Relaxed crystal structures

Pd5InAs (P4/mmm), relaxed in r2SCAN+rVV10:
{"group": "P4/mmm", "cell": {"a": 3.995, "c": 6.994}, "sites": [["Pd", "1a", 0, 0, 0], ["Pd", "4i", 0, 0.5, 0.2878], ["In", "1c", 0.5, 0.5, 0], ["As", "1b", 0, 0, 0.5]]}

Pt5InAs (P4/mmm), relaxed in r2SCAN+rVV10:
{"group": "P4/mmm", "cell": {"a": 4.006, "c": 7.076}, "sites": [["Pt", "1a", 0, 0, 0], ["Pt", "4i", 0, 0.5, 0.2858], ["In", "1c", 0.5, 0.5, 0], ["As", "1b", 0, 0, 0.5]]}

Rh2InTe (P21/c), relaxed in r2SCAN+rVV10:
{"group": "P2_1/c", "cell": {"a": 7.895, "b": 6.471, "c": 5.828, "beta": 90.14}, "sites": [["Rh", "4e", 0.1061, 0.2062, 0.0096], ["Rh", "4e", 0.3603, 0.7007, 0.493], ["In", "4e", 0.3816, 0.1042, 0.2967], ["Te", "4e", 0.1371, 0.577, 0.1974]]}

In2Te2Se (R-3m), relaxed in r2SCAN+rVV10:
{"group": "R-3m", "cell": {"a": 4.165, "c": 29.256}, "sites": [["In", "6c", 0, 0, 0.3948], ["Se", "3a", 0, 0, 0], ["Te", "6c", 0, 0, 0.2198]]}

Ca3In2As4 (Pnnm), relaxed in r2SCAN+rVV10:
{"group": "Pnnm", "cell": {"a": 6.606, "b": 16.095, "c": 4.314}, "sites": [["Ca", "2a", 0, 0, 0], ["Ca", "4g", 0.2779, 0.1954, 0], ["In", "4g", 0.14, 0.4117, 0], ["As", "4g", 0.2289, 0.827, 0], ["As", "4g", 0.2576, 0.5708, 0]]}
